Relaxed structures: Fm-3m LiCl(100) on I-42d CuGaS2(110)

6 cells of LiCl(100) on 2 of CuGaS2(110), with [011] along [1-10]; the film is strained by +4.4% and −3.0% in the plane and −0.4% along its normal. The learned potential PET-MAD placed the film on the substrate, for up to three pairs of terminations. DFT then relaxed up to 6 Å on each side of the interface, with the rest of the substrate held and the rest of the film rigid, and the same atoms of each slab alone.

The strained slab of Fm-3m LiCl(100) alone (48 Cl and 48 Li atoms), relaxed in r2SCAN+rVV10:
96
Lattice="4.3727 6.0972 0 -8.5019 6.0972 0 0 0 32" pbc="T T F"
Cl 1.99 3.152 7.106
Cl -0.841 5.184 7.114
Cl 4.166 6.21 7.11
Cl -3.673 7.22 7.107
Cl 1.33 8.245 7.114
Cl -1.499 10.277 7.108
Li -0.523 2.655 7.294
Li -3.346 4.699 7.293
Li 1.658 5.708 7.293
Li -6.198 6.715 7.29
Li -1.175 7.739 7.292
Li -3.998 9.781 7.29
Li 1.991 3.158 9.622
Li -0.843 5.192 9.631
Li 4.17 6.21 9.629
Li -3.681 7.227 9.624
Li 1.337 8.244 9.626
Li -1.493 10.275 9.627
Cl -0.523 2.648 9.703
Cl -3.357 4.682 9.703
Cl 1.662 5.697 9.703
Cl -6.19 6.714 9.702
Cl -1.17 7.731 9.703
Cl -4.004 9.763 9.702
Li -0.523 2.648 12.207
Cl 1.987 3.157 12.207
Li -3.357 4.681 12.207
Cl -0.847 5.189 12.207
Li 1.663 5.697 12.207
Cl 4.173 6.205 12.207
Li -6.191 6.713 12.207
Cl -3.681 7.221 12.207
Li -1.171 7.73 12.207
Cl 1.339 8.238 12.207
Li -4.005 9.762 12.207
Cl -1.495 10.27 12.207
Cl -0.523 2.648 14.738
Li 1.987 3.157 14.738
Cl -3.357 4.681 14.738
Li -0.847 5.189 14.738
Cl 1.663 5.697 14.738
Li 4.173 6.205 14.738
Cl -6.191 6.713 14.738
Li -3.681 7.221 14.738
Cl -1.171 7.73 14.738
Li 1.339 8.238 14.738
Cl -4.005 9.762 14.738
Li -1.495 10.27 14.738
Li -0.523 2.648 17.269
Cl 1.987 3.157 17.269
Li -3.357 4.681 17.269
Cl -0.847 5.189 17.269
Li 1.663 5.697 17.269
Cl 4.173 6.205 17.269
Li -6.191 6.713 17.269
Cl -3.681 7.221 17.269
Li -1.171 7.73 17.269
Cl 1.339 8.238 17.269
Li -4.005 9.762 17.269
Cl -1.495 10.27 17.269
Cl -0.523 2.648 19.8
Li 1.987 3.157 19.8
Cl -3.357 4.681 19.8
Li -0.847 5.189 19.8
Cl 1.663 5.697 19.8
Li 4.173 6.205 19.8
Cl -6.191 6.713 19.8
Li -3.681 7.221 19.8
Cl -1.171 7.73 19.8
Li 1.339 8.238 19.8
Cl -4.005 9.762 19.8
Li -1.495 10.27 19.8
Cl 1.986 3.156 22.303
Cl -0.848 5.188 22.303
Cl 4.172 6.205 22.303
Cl -3.682 7.221 22.303
Cl 1.338 8.237 22.303
Cl -1.496 10.269 22.303
Li -0.513 2.657 22.369
Li -3.347 4.689 22.369
Li 1.673 5.706 22.369
Li -6.181 6.722 22.369
Li -1.161 7.738 22.369
Li -3.995 9.771 22.369
Li 1.99 3.163 24.722
Li -0.844 5.195 24.722
Li 4.176 6.212 24.722
Li -3.678 7.228 24.722
Li 1.342 8.244 24.722
Li -1.491 10.276 24.722
Cl -0.521 2.65 24.895
Cl -3.355 4.682 24.895
Cl 1.666 5.699 24.895
Cl -6.189 6.715 24.895
Cl -1.168 7.731 24.895
Cl -4.002 9.764 24.895
